Relaxed crystal structures

Ag2MgSnO4 (C2/m), relaxed in r2SCAN:
{"group": "C2/m", "cell": {"a": 12.632, "b": 3.156, "c": 5.413, "beta": 97.98}, "sites": [["Mg", "2a", 0, 0, 0], ["Sn", "2d", 0, 0.5, 0.5], ["Ag", "4i", 0.254, 0, 0.7472], ["O", "4i", 0.0856, 0, 0.6894], ["O", "4i", 0.42, 0, 0.8008]]}

BeAu2SiSe4 (I222), relaxed in r2SCAN:
{"group": "I222", "cell": {"a": 6.69, "b": 9.587, "c": 5.882}, "sites": [["Be", "2a", 0, 0, 0], ["Si", "2c", 0, 0, 0.5], ["Au", "4j", 0, 0.5, 0.7502], ["Se", "8k", 0.1834, 0.1306, 0.2467]]}

BeAu2SiS4 (I222), relaxed in r2SCAN:
{"group": "I222", "cell": {"a": 6.427, "b": 9.151, "c": 5.683}, "sites": [["Be", "2a", 0, 0, 0], ["Si", "2c", 0, 0, 0.5], ["Au", "4j", 0, 0.5, 0.7505], ["S", "8k", 0.1797, 0.1232, 0.2492]]}

BaAu2SiS4 (I222), relaxed in r2SCAN:
{"group": "I222", "cell": {"a": 6.28, "b": 7.823, "c": 8.064}, "sites": [["Ba", "2a", 0, 0, 0], ["Si", "2c", 0, 0, 0.5], ["Au", "4j", 0, 0.5, 0.8204], ["S", "8k", 0.1894, 0.1625, 0.3433]]}

RaAu2SnS4 (I222), relaxed in r2SCAN:
{"group": "I222", "cell": {"a": 6.551, "b": 7.951, "c": 8.492}, "sites": [["Ra", "2a", 0, 0, 0], ["Sn", "2c", 0, 0, 0.5], ["Au", "4j", 0, 0.5, 0.8254], ["S", "8k", 0.2121, 0.1713, 0.3284]]}

BaAu2SiS4 (C2221), relaxed in r2SCANh:
{"group": "C222_1", "cell": {"a": 6.337, "b": 11.06, "c": 11.161}, "sites": [["Ba", "4b", 0, 0.2329, 0.25], ["Au", "8c", 0.0255, 0.0919, 0.5926], ["Si", "4a", 0.4742, 0, 0], ["S", "8c", 0.1667, 0.3402, -0.0012], ["S", "8c", 0.2141, 0.4958, 0.3397]]}

RaAu2SiS4 (I222), relaxed in r2SCAN:
{"group": "I222", "cell": {"a": 6.271, "b": 7.838, "c": 8.325}, "sites": [["Ra", "2a", 0, 0, 0], ["Si", "2c", 0, 0, 0.5], ["Au", "4j", 0, 0.5, 0.8255], ["S", "8k", 0.189, 0.1622, 0.3478]]}

SrAg2SiS4 (I222), relaxed in r2SCANh:
{"group": "I222", "cell": {"a": 6.743, "b": 6.848, "c": 7.62}, "sites": [["Sr", "2a", 0, 0, 0], ["Si", "2c", 0, 0, 0.5], ["Ag", "4j", 0, 0.5, 0.7896], ["S", "8k", 0.1828, 0.1831, 0.3429]]}

BaAu2SiTe4 (I222), relaxed in r2SCANh:
{"group": "I222", "cell": {"a": 7.162, "b": 8.505, "c": 8.865}, "sites": [["Ba", "2a", 0, 0, 0], ["Si", "2c", 0, 0, 0.5], ["Au", "4j", 0, 0.5, 0.8323], ["Te", "8k", 0.2007, 0.1749, 0.3357]]}

Ag2MgSiS4 (I-4), relaxed in r2SCANh:
{"group": "I-4", "cell": {"a": 5.715, "c": 10.608}, "sites": [["Ag", "2a", 0, 0, 0], ["Ag", "2c", 0, 0.5, 0.25], ["Mg", "2d", 0, 0.5, 0.75], ["Si", "2b", 0, 0, 0.5], ["S", "8g", 0.2923, 0.2761, 0.1151]]}

RaAg2GeO4 (I222), relaxed in r2SCAN:
{"group": "I222", "cell": {"a": 5.874, "b": 6.035, "c": 7.222}, "sites": [["Ra", "2a", 0, 0, 0], ["Ge", "2c", 0, 0, 0.5], ["Ag", "4j", 0, 0.5, 0.7896], ["O", "8k", 0.1721, 0.1711, 0.3579]]}
